Relaxed point defects in SbGaO4 (I41md)

Each is one defect in a periodic cell, named by the atoms that it adds and removes. Nearby atoms may have rearranged, and its site needn't be the most stable one. Unless it was free, the lattice is the bulk crystal's, which may come from another functional.

O in place of one Sb atom (Ga16O65Sb15, charge -3), loosely relaxed in r2SCAN:
96
Lattice="6.5091 -6.5091 6.0912 6.5091 6.5091 6.0912 -6.5091 -6.5091 6.0912" pbc="T T T"
O 1.445 0.046 1.619
Ga 0.21 0.005 2.884
O 0.024 -1.979 3.046
Sb -3.248 -3.271 3.069
Sb 3.248 -3.257 3.075
O 4.528 -3.285 4.537
O -1.957 -3.209 4.539
Ga 0.001 -3.247 4.526
O 1.962 -3.258 4.56
O 1.282 0.014 4.598
Sb 3.279 0.002 4.605
O 4.539 3.334 4.559
O -3.143 -5.215 6.04
Ga -3.263 -3.285 6.033
Ga 3.278 -3.283 6.037
O 3.228 -5.245 6.088
O -0.022 -4.508 6.085
O 6.475 -4.458 6.077
O 0.014 -2.01 6.095
O 3.277 -1.292 6.072
O 3.293 1.298 6.075
O 6.53 4.49 6.173
Ga 3.157 -6.551 7.531
Ga -3.295 -6.506 7.547
O 5.201 -6.737 7.615
O -1.298 -6.527 7.592
O 1.235 -6.501 7.579
Sb -0.003 -3.261 7.649
O 1.993 -3.282 7.603
O 4.488 -3.254 7.601
Sb 6.524 -3.322 7.571
O -1.995 -3.232 7.607
O 1.293 0.005 7.575
Ga 3.261 -0.004 7.567
O 5.237 0.016 7.579
O 7.804 0.036 7.59
O 4.507 3.291 7.61
Sb 6.517 3.241 7.675
O 0.008 -8.478 9.13
O 3.208 -7.767 9.126
Ga -0.016 -6.517 9.087
O 3.291 -5.275 9.096
O 6.447 -4.563 9.101
O -0.019 -4.54 9.127
Sb 3.262 -3.249 9.148
O 0.006 -1.979 9.102
O 6.525 -2.011 9.066
O 3.316 -1.271 9.092
O 9.662 -1.267 9.092
Ga 6.502 -0.039 9.079
O 3.336 1.265 9.093
O 9.639 1.276 9.084
O 6.497 1.955 9.131
O -3.174 -7.782 9.182
O -3.125 -5.228 9.19
Sb 9.767 -3.248 9.164
Ga 0.027 0.015 9.184
O 1.294 -0.005 10.533
O 1.987 -9.783 10.624
O 1.281 -6.465 10.636
O 5.283 -6.531 10.635
O 1.967 -3.26 10.625
O 4.539 -3.276 10.626
Ga 6.5 -3.281 10.566
O 8.468 -3.301 10.628
Ga -0.01 -3.186 10.618
O 5.234 -0.029 10.624
O 7.75 0.005 10.649
Ga 0 -9.882 10.651
O -1.228 -6.496 10.663
Sb 3.29 -6.511 10.679
Sb 3.146 -0.005 10.678
Sb 9.804 0.006 10.656
O 3.238 -7.8 12.148
O 3.267 -5.212 12.143
Ga 3.254 -3.229 12.124
Ga 9.758 -3.245 12.128
O 3.322 -1.303 12.14
O 9.658 -1.296 12.139
O 0.032 -8.455 12.162
Sb 0.029 -6.505 12.205
Sb 6.506 -6.504 12.216
O 0.005 -4.492 12.174
O 6.501 -4.494 12.172
O 6.508 -2.009 12.155
Sb 6.46 -0.005 12.178
O 12.225 -0.531 12.461
Ga 3.263 -6.505 13.646
O 2.034 -9.798 13.701
O 5.217 -6.516 13.663
O 4.505 -3.255 13.698
O 2.01 -3.248 13.697
Sb 6.507 -3.23 13.731
O 8.516 -3.248 13.689
O 6.531 -4.516 15.164
O 5.141 -6.401 16.499

O in place of one Sb atom (Ga16O65Sb15, charge -2, atomic moments summing to 0.9 μB), loosely relaxed in r2SCAN:
96
Lattice="6.5091 -6.5091 6.0912 6.5091 6.5091 6.0912 -6.5091 -6.5091 6.0912" pbc="T T T"
O 1.109 -0.004 1.519
O 0.001 -1.963 3.028
O 3.183 -1.231 2.993
O 3.185 1.231 2.993
Sb -3.235 -3.264 3.054
Sb 3.236 -3.264 3.054
Ga 0.001 -0.001 3.151
Ga 0 -3.252 4.5
O -1.957 -3.241 4.541
O 1.957 -3.243 4.541
O 4.514 -3.224 4.515
O 4.514 3.225 4.516
O 1.25 0.001 4.62
Sb 3.258 0 4.582
Ga -3.261 -3.268 6.026
Ga 3.262 -3.268 6.026
O 3.255 -1.288 6.05
O -3.231 -5.227 6.077
O 3.232 -5.226 6.077
O 0 -4.506 6.075
O 0.001 -2.006 6.099
Sb 6.509 -0.001 6.107
O 3.256 1.288 6.05
Sb 0 0 6.21
O 6.502 -6.506 6.744
Ga -3.154 -6.509 7.512
Ga 3.155 -6.509 7.511
O -1.254 -6.51 7.577
O 1.255 -6.509 7.577
O 5.394 -6.512 7.614
O -2.003 -3.272 7.599
O 2.004 -3.273 7.599
O 4.495 -3.252 7.595
Sb 6.51 -3.263 7.595
O 1.304 0.001 7.625
Ga 3.263 0 7.559
O 5.22 -0.002 7.582
O 7.798 -0.001 7.582
O 4.495 3.253 7.595
Sb 6.51 3.263 7.596
Sb 0.001 -3.267 7.65
O 0.001 -8.467 9.119
O 3.324 -7.741 9.084
Ga 0.001 -6.509 9.082
O 3.324 -5.278 9.084
O 0 -4.551 9.119
O 6.51 -4.547 9.117
Sb 3.274 -3.246 9.145
Sb 9.746 -3.246 9.145
O 0.001 -1.991 9.101
O 6.51 -1.983 9.087
O 3.328 -1.269 9.096
O 9.69 -1.268 9.096
Ga 6.509 0 9.069
O 3.33 1.268 9.095
O 9.69 1.268 9.096
O 6.509 1.982 9.087
Ga 0 0 9.262
Ga 0 -9.827 10.628
O 1.996 -9.735 10.607
O -1.267 -6.51 10.616
O 1.267 -6.509 10.617
O 1.996 -3.284 10.607
O 4.552 -3.268 10.632
Ga 6.51 -3.258 10.59
O 8.467 -3.268 10.632
Ga 0.001 -3.193 10.629
O 1.31 0.003 10.572
O 5.238 0 10.639
O 7.78 0 10.639
Sb 3.252 -6.509 10.673
O 5.26 -6.509 10.71
Sb 3.165 0 10.659
Sb 9.853 0 10.659
O 0 -8.447 12.15
O 3.254 -7.797 12.141
O 3.255 -5.221 12.141
Ga 3.248 -3.241 12.118
Ga 9.772 -3.241 12.118
O 0 -10.892 12.165
O 0 -4.573 12.151
O 6.509 -4.504 12.19
O 0.001 -2.128 12.165
O 6.51 -2.004 12.165
O 3.277 -1.283 12.168
O 9.74 -1.282 12.167
Sb 6.51 0 12.161
Ga 3.247 -6.509 13.65
O 2.015 -9.761 13.686
O 5.205 -6.51 13.716
O 2.015 -3.258 13.686
O 4.506 -3.236 13.69
Sb 6.51 -3.242 13.741
O 8.513 -3.237 13.69
O 6.509 -4.518 15.191
O 5.199 -6.508 16.662

O in place of one Sb atom (Ga16O65Sb15, charge -4, atomic moments summing to 0.9 μB), loosely relaxed in r2SCAN:
96
Lattice="6.5091 -6.5091 6.0912 6.5091 6.5091 6.0912 -6.5091 -6.5091 6.0912" pbc="T T T"
O 1.439 -0.003 1.629
Ga 0.181 0 2.879
O -0.01 -1.971 3.01
Sb -3.238 -3.27 3.059
Sb 3.257 -3.272 3.071
Sb 3.259 3.255 3.072
O 4.533 -3.314 4.539
O -1.952 -3.23 4.533
Ga 0.005 -3.247 4.474
O 1.963 -3.232 4.546
O 4.534 3.298 4.544
O 1.277 -0.011 4.592
Sb 3.276 -0.009 4.597
O -3.156 -5.221 6.041
Ga -3.256 -3.291 6.029
Ga 3.271 -3.283 6.033
O 3.178 -5.231 6.075
O -0.004 -4.511 6.066
O 0.005 -2.02 6.077
O 3.286 -1.302 6.069
Sb -0.006 -0.006 6.12
Sb 6.528 -0.02 6.118
O 3.281 1.286 6.068
O 5.533 -6.621 6.557
Ga -3.303 -6.518 7.545
O -1.298 -6.516 7.583
O 1.226 -6.515 7.583
Ga 3.138 -6.512 7.556
O -1.99 -3.255 7.601
Sb 0.005 -3.275 7.637
O 2.003 -3.271 7.596
O 4.496 -3.291 7.604
Sb 6.532 -3.318 7.586
O 1.298 -0.015 7.567
Ga 3.269 -0.007 7.563
O 5.231 -0.01 7.59
O 7.809 -0.017 7.592
O 4.498 3.279 7.598
Sb 6.534 3.29 7.582
O 5.066 -6.447 7.839
O -0.003 -8.488 9.126
O 3.198 -7.774 9.141
Ga -0.026 -6.523 9.09
O 3.187 -5.256 9.149
O -0.002 -4.55 9.122
O 6.519 -4.543 9.122
O 0.016 -1.998 9.081
O 6.517 -2 9.069
O 3.332 -1.276 9.09
O 9.666 -1.278 9.1
Ga 6.519 -0.011 9.074
O 3.331 1.263 9.087
O 9.627 1.265 9.095
O 6.519 1.985 9.069
O -3.15 -7.795 9.179
O -3.149 -5.238 9.181
Sb 3.273 -3.253 9.152
Ga 0.041 -0.014 9.177
O 1.308 -0.011 10.527
Ga 0.011 -9.887 10.646
O 1.996 -9.781 10.619
O 1.27 -6.522 10.64
O 5.267 -6.513 10.649
O 1.997 -3.254 10.615
O 4.558 -3.293 10.627
Ga 6.516 -3.266 10.573
O 8.476 -3.28 10.638
Ga 0.012 -3.19 10.636
O 5.24 -0.006 10.616
O 7.76 -0.009 10.65
O -1.24 -6.519 10.653
Sb 3.272 -6.517 10.691
Sb 3.156 -0.008 10.673
Sb 9.847 -0.005 10.675
Ga 3.252 -3.232 12.121
Ga 9.776 -3.239 12.125
O 3.355 -1.304 12.133
O 0.018 -10.954 12.171
O 0.009 -8.473 12.163
O 3.253 -7.811 12.156
O 3.248 -5.221 12.156
O 0.01 -4.583 12.165
O 6.523 -4.501 12.172
O 0.05 -2.115 12.152
O 6.503 -2.01 12.16
O 9.673 -1.288 12.167
Sb 6.467 -0.005 12.17
O 2.042 -9.787 13.697
Ga 3.262 -6.513 13.66
O 5.219 -6.514 13.654
O 4.521 -3.278 13.695
O 2.042 -3.242 13.696
Sb 6.515 -3.245 13.732
O 8.516 -3.245 13.685
O 6.555 -4.529 15.165
O 5.156 -6.445 16.447

Ga in place of one O atom (Ga17O63Sb16, charge +1), loosely relaxed in r2SCAN:
96
Lattice="6.5091 -6.5091 6.0912 6.5091 6.5091 6.0912 -6.5091 -6.5091 6.0912" pbc="T T T"
O 1.442 -0.235 1.767
O -0.129 -1.961 3.035
Sb -3.246 -3.278 3.073
Sb 3.278 -3.291 3.097
Sb 3.253 3.229 3.075
Ga -0.048 -3.247 4.514
O 1.954 -3.204 4.533
O -2.002 -3.32 4.574
O 1.253 -0.034 4.573
Sb 3.253 0.022 4.601
O 4.529 3.27 4.553
O 4.598 -3.402 4.692
O -3.401 -5.288 6.044
O 3.246 -5.209 6.046
Ga 3.249 3.249 6.037
Sb 0.033 -6.493 6.116
Ga 5.15 -4.933 6.098
O 0.039 -4.488 6.078
Ga 3.029 -3.109 6.09
O -0.03 -1.995 6.08
O 3.271 -1.25 6.075
Sb 6.513 0.056 6.107
O 3.227 1.303 6.068
Ga -3.166 -6.552 7.594
Ga 3.229 -6.59 7.609
O 1.299 -6.477 7.591
O -1.266 -6.444 7.563
O 5.172 -6.341 7.556
O -2.032 -3.316 7.581
O 4.38 -3.333 7.582
Sb 6.525 -3.266 7.618
Sb -0.063 -3.229 7.649
O 1.278 0.005 7.594
Ga 3.255 0.023 7.557
O 5.226 0.05 7.568
O 7.797 0.01 7.582
O 4.498 3.254 7.6
O 1.919 -3.199 7.651
Sb 6.508 3.253 7.669
O -0.037 -8.389 9.026
Ga 6.503 -0.006 9.045
Ga 6.457 -6.483 9.096
Ga -0.005 -6.427 9.08
O -3.221 -5.273 9.135
O 3.205 -5.272 9.146
O -0.015 -4.506 9.12
O 6.478 -1.974 9.075
O -0.14 -1.938 9.108
O 3.416 -1.277 9.074
O 3.288 1.249 9.11
O 9.704 1.244 9.129
O 6.517 1.967 9.131
O -3.066 -7.818 9.213
O 3.256 -7.788 9.163
O 6.533 -4.547 9.162
Sb 3.231 -3.267 9.188
O 1.393 -0.241 10.399
Ga 0.057 -9.497 10.512
O 1.942 -9.784 10.642
O 1.248 -6.488 10.631
Ga -0.019 -3.221 10.6
O 1.946 -3.219 10.639
Ga 6.499 -3.25 10.589
O 8.475 -3.224 10.63
Sb 9.727 -0.087 10.633
Sb 3.331 -0.042 10.63
O 7.758 -0.014 10.635
Sb 3.245 -6.502 10.701
O 5.245 -6.488 10.671
O -1.25 -6.447 10.653
O 4.529 -3.267 10.652
O 5.298 0.019 10.656
Ga 3.231 -9.782 12.132
O 0.017 -8.433 12.111
Ga 3.239 -3.263 12.139
O 3.25 -7.802 12.152
Sb 6.513 -6.496 12.212
O 3.217 -5.212 12.162
O 0.018 -4.468 12.177
O 6.529 -4.493 12.169
O 0.022 -2.016 12.198
O 6.501 -1.99 12.168
O 3.226 -1.294 12.157
O 9.736 -1.289 12.167
Sb 0.533 -0.111 12.226
Ga 3.243 -6.503 13.63
O 2.03 -9.791 13.695
O 5.208 -6.446 13.671
O 4.509 -3.279 13.714
Sb 6.513 -3.253 13.706
O 2.012 -3.225 13.738
O 8.512 -3.238 13.71
O 3.25 -7.788 15.165
Ga 6.469 -6.467 15.17
O 6.514 -4.467 15.244
O 5.172 -6.332 16.746

Ga in place of one O atom (Ga17O63Sb16, charge +3), loosely relaxed in r2SCAN:
96
Lattice="6.5091 -6.5091 6.0912 6.5091 6.5091 6.0912 -6.5091 -6.5091 6.0912" pbc="T T T"
O 1.196 0.1 1.657
O 0.025 -2.127 3.019
O 3.236 -1.235 3.028
Ga -0.387 -0.414 2.961
O 3.197 1.284 3.033
Sb -3.247 -3.271 3.072
Sb 3.252 -3.264 3.073
O 1.221 0.146 4.433
O -1.96 -3.281 4.544
Ga 0.004 -3.338 4.525
O 1.963 -3.261 4.536
O 4.534 -3.23 4.549
Sb 3.313 -0.06 4.622
O 4.545 3.28 4.582
Ga 3.239 -3.269 6.022
O 0.032 -1.95 6.037
O 3.215 1.28 6.032
Ga 3.24 3.232 6.047
Sb 6.497 -6.489 6.102
Sb -0.002 -6.447 6.135
O -3.318 -5.242 6.093
O 3.224 -5.218 6.085
O 0.02 -4.47 6.097
O 6.512 -2.023 6.106
O 3.2 -1.301 6.08
Sb 6.513 -0.021 6.124
O 6.532 4.522 6.136
Ga -3.189 -6.569 7.529
Ga 3.173 -6.517 7.549
O -1.951 -3.22 7.543
O -1.288 -6.465 7.603
O 1.266 -6.481 7.61
O 5.154 -6.459 7.553
O 4.474 -3.272 7.615
Sb 0.043 -3.197 7.629
O 2.009 -3.227 7.603
Sb 6.452 -3.244 7.643
O 1.277 0.031 7.575
Ga 3.241 0.004 7.568
O 5.205 0.001 7.568
O 7.786 -0.003 7.59
Sb 6.516 3.144 7.606
O 4.511 3.236 7.595
O -0.009 -8.464 9.123
O 3.341 -7.756 9.123
Ga -0.003 -6.483 9.081
O 3.227 -5.258 9.132
Ga 7.779 -4.915 9.136
O -0.028 -4.496 9.103
Sb -3.075 -3.105 9.123
O -0.051 -1.93 9.112
O 6.466 -1.938 9.132
O 3.258 -1.25 9.137
Ga 6.487 0.009 9.081
O 3.246 1.241 9.131
O 6.497 1.914 9.11
Sb 3.228 -3.251 9.165
O 8.403 -3.411 10.436
Ga -0.001 -9.759 10.602
O 1.968 -9.742 10.622
O -1.243 -6.513 10.647
O 1.222 -6.531 10.643
O 5.239 -6.435 10.63
O 4.556 -3.299 10.611
Ga 0.034 -3.22 10.594
O 1.971 -3.232 10.641
Sb 3.197 -6.504 10.687
Ga 6.421 -2.974 10.718
O 1.234 -0.017 10.657
Sb 3.237 0.001 10.689
O 5.244 -0.004 10.685
O 7.739 -0.003 10.66
Sb 9.743 0.039 10.7
Ga 3.244 -9.769 12.099
O 3.23 -5.21 12.139
O 0.002 -4.523 12.12
O 6.526 -4.435 12.14
Ga 3.245 -3.264 12.137
O 9.688 -1.314 12.123
O 0.015 -11.019 12.151
O 3.252 -7.79 12.152
Sb 6.5 -6.452 12.208
O 3.217 -1.302 12.161
O 6.524 -1.936 12.252
Ga 3.24 -6.463 13.626
O 5.207 -6.462 13.656
O 2.001 -3.275 13.699
O 8.517 -3.254 13.694
O 4.501 -3.243 13.694
O 2.07 -9.809 13.752
Sb 6.507 -3.25 13.771
O 3.251 -7.696 15.215
Ga 6.483 -6.483 15.164
O 3.25 -5.252 15.22
O 6.501 -4.543 15.217
O 5.237 -6.512 16.755

Ga in place of one O atom (Ga17O63Sb16, charge +5), loosely relaxed in r2SCAN:
96
Lattice="6.5091 -6.5091 6.0912 6.5091 6.5091 6.0912 -6.5091 -6.5091 6.0912" pbc="T T T"
O 1.373 0.056 1.476
O -0.069 -2.114 3.05
O 3.168 -1.254 3.043
Ga 0.45 -0.441 2.98
O 3.256 1.25 3.047
Sb 3.237 -3.279 3.073
Sb 3.276 3.246 3.084
Ga -0.026 -3.352 4.533
O -1.978 -3.282 4.525
O 1.933 -3.285 4.53
O 4.523 -3.287 4.544
Sb 3.303 -0.007 4.602
O 1.258 0.076 4.556
O 4.53 3.273 4.563
Ga -3.217 -3.298 6.011
Ga 3.203 -3.292 5.971
O -0.038 -1.957 6.044
Sb -0.031 -6.453 6.109
O 3.281 -5.255 6.125
O -3.226 -5.229 6.08
O -0.005 -4.472 6.102
O 6.526 -4.437 6.108
O 3.29 -1.316 6.069
Sb 6.474 0.088 6.097
O 3.275 1.279 6.062
Ga 3.255 3.229 6.055
O 6.458 4.576 6.164
Ga 3.073 -6.615 7.526
O 2.021 -3.21 7.55
Sb 6.592 -2.988 7.456
Ga 3.245 0.032 7.539
Ga -3.168 -6.517 7.555
O -1.284 -6.459 7.598
O 1.224 -6.497 7.591
O -2.025 -3.241 7.608
Sb -0.04 -3.19 7.627
O 5.232 -0.058 7.589
O 7.781 -0.089 7.551
O 1.288 0.022 7.569
O 4.487 3.231 7.611
Sb 6.471 3.192 7.621
O 5.392 -6.313 7.833
O 4.667 -3.523 7.794
O -0.04 -8.46 9.101
O 3.257 -7.747 9.119
Ga -0.034 -6.47 9.072
O 3.148 -5.243 9.134
Ga 4.993 -5.029 9.136
O 0.049 -4.471 9.101
O 6.554 -2.043 9.123
O 0.055 -1.924 9.115
O 9.756 -1.266 9.147
O 3.299 -1.218 9.122
Ga 6.535 0.037 9.075
O 3.244 1.238 9.123
O 9.736 1.23 9.134
O 6.511 1.925 9.092
Sb 3.071 -3.113 9.165
Sb 3.23 3.228 9.158
O 4.69 -3.546 10.373
Ga -0.014 -9.766 10.535
O 5.256 -6.36 10.528
O 1.958 -9.74 10.641
O 1.207 -6.483 10.637
O -1.245 -6.449 10.624
O 8.451 -3.321 10.614
Ga -0.056 -3.182 10.599
O 5.274 -0.013 10.625
Sb 3.141 -6.606 10.738
O 1.966 -3.205 10.71
O 1.271 0.016 10.672
Sb 3.271 0.029 10.696
O 7.76 -0.037 10.671
Sb 9.776 -0.003 10.694
Ga 6.61 -3.014 10.758
O -0.058 -8.417 12.017
O 3.24 -5.245 12.136
O -0.001 -4.46 12.13
O 6.491 -4.45 12.148
O 3.342 -1.327 12.115
Sb 0.037 -12.952 12.209
O 3.279 -7.84 12.193
Sb 6.496 -6.459 12.22
Ga 3.198 -3.287 12.204
O 6.445 -1.943 12.235
O 9.801 -1.307 12.168
O 1.981 -9.827 13.719
Ga 3.261 -6.514 13.676
O 5.215 -6.485 13.676
O 1.963 -3.252 13.711
O 4.477 -3.279 13.694
O 8.495 -3.234 13.69
Sb 6.488 -3.25 13.753
Ga 6.524 -6.482 15.173
O 6.509 -4.547 15.199
O 5.275 -6.472 16.786

Ga in place of one O atom (Ga17O63Sb16, charge +2, atomic moments summing to 0.8 μB), loosely relaxed in r2SCAN:
96
Lattice="6.5091 -6.5091 6.0912 6.5091 6.5091 6.0912 -6.5091 -6.5091 6.0912" pbc="T T T"
O 1.389 -0.127 1.681
O -0.099 -1.962 3.008
Sb -3.243 -3.278 3.069
Sb 3.275 -3.283 3.084
Sb 3.268 3.229 3.082
Ga -0.049 -3.239 4.515
O 1.947 -3.211 4.517
O -1.991 -3.303 4.562
O 1.257 -0.029 4.567
Sb 3.26 0.026 4.596
O 4.54 3.253 4.557
O 4.59 -3.376 4.688
O 3.23 -5.207 6.049
Ga -3.255 -3.265 6.038
Ga 3.251 3.24 6.038
Sb 0.016 -6.49 6.118
O -3.362 -5.261 6.051
Ga 5.088 -4.807 6.082
O 0.04 -4.484 6.083
Ga 2.982 -3.074 6.077
O -0.008 -1.993 6.083
O 3.264 -1.238 6.076
Sb 6.522 0.031 6.113
O 3.23 1.3 6.067
O 6.508 4.447 6.101
O 5.226 -6.352 7.491
Ga 3.207 -6.596 7.6
Ga -3.181 -6.532 7.575
O -1.275 -6.451 7.568
O 1.292 -6.487 7.587
O -2.023 -3.299 7.59
O 4.412 -3.331 7.551
Sb 6.561 -3.258 7.639
O 1.283 0.01 7.599
Ga 3.258 0.032 7.564
O 5.228 0.028 7.573
O 7.802 -0.007 7.593
O 4.504 3.23 7.602
Sb -0.056 -3.225 7.653
O 1.933 -3.211 7.654
Sb 6.507 3.208 7.674
O -0.044 -8.395 9.027
O 3.286 -7.783 9.147
Ga 6.478 -6.487 9.116
Ga -0.008 -6.439 9.077
O -3.233 -5.272 9.129
O 3.251 -5.28 9.12
O -0.012 -4.516 9.113
O 6.476 -1.976 9.086
O -0.107 -1.937 9.126
O 3.347 -1.27 9.097
Ga 6.499 -0.012 9.058
O 3.27 1.244 9.124
O 9.747 1.239 9.149
O 6.518 1.952 9.147
O -3.124 -7.803 9.187
O 6.518 -4.546 9.151
Sb 3.243 -3.27 9.183
Ga 0.079 -9.51 10.498
O 1.324 -0.13 10.5
O 1.957 -9.771 10.64
O 1.253 -6.511 10.629
Ga -0.009 -3.264 10.595
O 4.534 -3.263 10.645
O 1.952 -3.239 10.632
Ga 6.503 -3.248 10.6
O 8.479 -3.217 10.627
Sb 9.719 -0.09 10.645
O 7.756 -0.022 10.643
O -1.245 -6.478 10.656
Sb 3.254 -6.507 10.696
O 5.256 -6.495 10.666
Sb 3.31 -0.027 10.657
O 5.284 0.007 10.657
O 0.027 -8.476 12.127
Ga 3.241 -3.266 12.132
O 3.261 -7.802 12.152
Sb 6.519 -6.495 12.213
O 3.223 -5.217 12.157
O 0.026 -4.498 12.178
O 6.533 -4.494 12.168
O 6.5 -1.99 12.167
O 3.206 -1.293 12.16
O 9.768 -1.292 12.17
Sb 0.347 -0.176 12.236
Ga 3.251 -6.505 13.629
O 2.039 -9.776 13.698
O 5.215 -6.453 13.674
O 4.505 -3.276 13.708
Sb 6.511 -3.251 13.703
O 2.006 -3.243 13.731
O 8.514 -3.233 13.708
O 3.284 -7.783 15.181
Ga 6.478 -6.464 15.158
O 6.506 -4.469 15.241
O 5.216 -6.329 16.813

Ga in place of one O atom (Ga17O63Sb16, charge +4, atomic moments summing to 0.7 μB), loosely relaxed in r2SCAN:
96
Lattice="6.5091 -6.5091 6.0912 6.5091 6.5091 6.0912 -6.5091 -6.5091 6.0912" pbc="T T T"
O 1.348 0.04 1.478
O -0.055 -2.121 3.034
O 3.178 -1.255 3.038
Ga 0.397 -0.421 2.982
Sb -3.274 -3.273 3.07
Sb 3.237 -3.277 3.076
Sb 3.277 3.248 3.079
O -1.975 -3.28 4.529
Ga -0.016 -3.343 4.532
O 1.946 -3.277 4.543
O 4.529 -3.266 4.542
Sb 3.304 -0.008 4.599
O 1.261 0.059 4.551
O 4.53 3.266 4.558
Ga -3.229 -3.283 6.015
Ga 3.236 -3.279 5.999
O -0.047 -1.954 6.041
Sb -0.022 -6.454 6.119
Sb 6.525 -6.475 6.111
O 3.279 -5.253 6.108
O -3.24 -5.227 6.085
O -0.014 -4.474 6.1
O 3.278 -1.301 6.071
Sb 6.489 0.03 6.113
O 3.263 1.286 6.052
Ga 3.256 3.234 6.052
O 6.46 4.544 6.151
Ga 3.12 -6.596 7.531
O 1.974 -3.209 7.548
Ga 3.249 0.041 7.537
Ga -3.179 -6.521 7.555
O -1.281 -6.468 7.604
O 1.248 -6.49 7.597
O -2.02 -3.243 7.606
Sb -0.045 -3.195 7.627
Sb 6.576 -3.132 7.554
O 1.286 0.028 7.569
O 5.224 -0.019 7.591
O 7.794 -0.041 7.565
O 4.493 3.223 7.611
Sb 6.482 3.163 7.614
O 4.517 -3.409 7.717
O 5.326 -6.356 7.781
O -0.025 -8.464 9.11
O 3.263 -7.75 9.119
Ga -0.019 -6.479 9.079
O -3.25 -5.262 9.136
O 3.221 -5.235 9.13
Ga 5.104 -4.956 9.106
O 0.038 -4.487 9.102
Sb 3.06 -3.108 9.145
O 6.537 -1.987 9.129
O 0.038 -1.931 9.115
O 9.759 -1.262 9.143
O 3.271 -1.202 9.123
Ga 6.522 0.022 9.08
O 3.237 1.247 9.127
O 9.746 1.234 9.136
O 6.517 1.919 9.106
O 4.645 -3.478 10.391
O 5.27 -6.35 10.519
Ga -0.011 -9.758 10.568
O 1.96 -9.737 10.643
O -1.236 -6.493 10.637
O 1.224 -6.508 10.644
O 8.453 -3.305 10.61
Ga -0.051 -3.207 10.597
O 5.266 -0.005 10.642
Sb 3.171 -6.583 10.72
O 1.956 -3.214 10.696
Ga 6.601 -3.003 10.736
O 1.264 0 10.671
Sb 3.264 0.032 10.698
O 7.759 -0.032 10.676
Sb 9.77 -0.006 10.693
O -0.031 -8.481 12.124
O 3.258 -5.236 12.13
O -0.002 -4.496 12.126
O 6.49 -4.446 12.141
O 3.33 -1.324 12.119
O -0.006 -10.992 12.174
O 3.297 -7.822 12.179
Sb 6.499 -6.457 12.214
Ga 3.221 -3.286 12.179
O 6.458 -1.944 12.239
O 9.799 -1.308 12.168
O 2.014 -9.794 13.707
Ga 3.259 -6.51 13.67
O 5.217 -6.476 13.672
O 1.974 -3.261 13.704
O 4.483 -3.273 13.695
O 8.499 -3.237 13.691
Sb 6.493 -3.254 13.758
Ga 6.52 -6.484 15.172
O 6.511 -4.544 15.21
O 5.266 -6.498 16.77

Ga in place of one Sb atom (Ga17O64Sb15, charge -2), loosely relaxed in r2SCAN:
96
Lattice="6.5091 -6.5091 6.0912 6.5091 6.5091 6.0912 -6.5091 -6.5091 6.0912" pbc="T T T"
Ga 0.001 0 0.04
O 1.294 0 1.491
Ga 0.001 0 2.892
O 0 -1.972 3.031
Sb -3.25 -3.257 3.074
Sb 3.251 -3.257 3.074
Ga 0 -3.256 4.497
O 4.534 -3.256 4.541
O -1.963 -3.246 4.543
O 1.963 -3.247 4.543
O 4.534 3.258 4.541
O 1.247 0 4.561
Sb 3.246 0 4.595
Ga -3.255 -3.265 6.035
Ga 3.256 -3.265 6.035
Sb 0.001 -6.509 6.115
O -3.213 -5.214 6.064
O 3.215 -5.213 6.064
O -0.001 -4.499 6.081
O 0.001 -2.009 6.088
O 3.253 -1.29 6.066
Sb 0 0 6.122
Sb 6.509 0 6.122
O 3.254 1.29 6.067
Ga -3.327 -6.509 7.551
O -1.295 -6.51 7.587
O 1.295 -6.509 7.587
Ga 3.329 -6.509 7.551
O 5.216 -6.51 7.582
O -2.002 -3.25 7.609
Sb 0 -3.259 7.649
O 2.003 -3.252 7.609
O 4.492 -3.253 7.607
Sb 6.51 -3.299 7.614
O 1.285 0.001 7.595
Ga 3.251 0 7.561
O 5.217 -0.001 7.589
O 7.801 0 7.589
O 4.492 3.254 7.607
Sb 6.509 3.299 7.614
O 0.001 -8.482 9.126
O -3.237 -7.764 9.14
O 3.236 -7.764 9.14
Ga 0 -6.51 9.073
O -3.236 -5.254 9.139
O 3.237 -5.254 9.14
O -0.001 -4.537 9.126
O 6.509 -4.538 9.122
O 0.002 -1.973 9.106
O 6.51 -1.98 9.084
O 3.271 -1.253 9.123
O 9.745 -1.253 9.123
Ga 0 0 9.149
Ga 6.509 0 9.083
O 3.274 1.253 9.122
O 9.746 1.253 9.123
O 6.509 1.979 9.084
Sb 3.259 -3.252 9.165
Sb 9.76 -3.252 9.165
Ga 0 -9.813 10.631
O 1.975 -9.767 10.632
O 1.975 -3.254 10.632
O 4.547 -3.262 10.634
Ga 6.509 -3.254 10.588
O 8.472 -3.263 10.635
Ga 0 -3.207 10.632
O 1.253 0.002 10.65
O 5.249 -0.001 10.648
O 7.769 0 10.648
O -1.253 -6.51 10.653
O 1.254 -6.509 10.653
Sb 3.263 -6.509 10.687
O 5.262 -6.51 10.652
Sb 3.195 0 10.694
Sb 9.823 0 10.694
Ga 3.254 -3.244 12.126
Ga 9.765 -3.244 12.125
O 0 -11 12.173
O 0.001 -8.498 12.175
O 3.256 -7.799 12.158
O 3.257 -5.219 12.158
O -0.001 -4.521 12.175
O 6.509 -4.5 12.179
O 0.001 -2.019 12.173
O 6.51 -2.011 12.172
O 3.294 -1.296 12.154
O 9.723 -1.295 12.156
O 2.018 -9.763 13.698
Ga 3.258 -6.509 13.652
O 5.224 -6.51 13.687
O 2.017 -3.256 13.698
O 4.507 -3.257 13.7
Sb 6.509 -3.25 13.74
O 8.512 -3.259 13.7
O 6.508 -4.537 15.196
O 5.257 -6.51 16.741
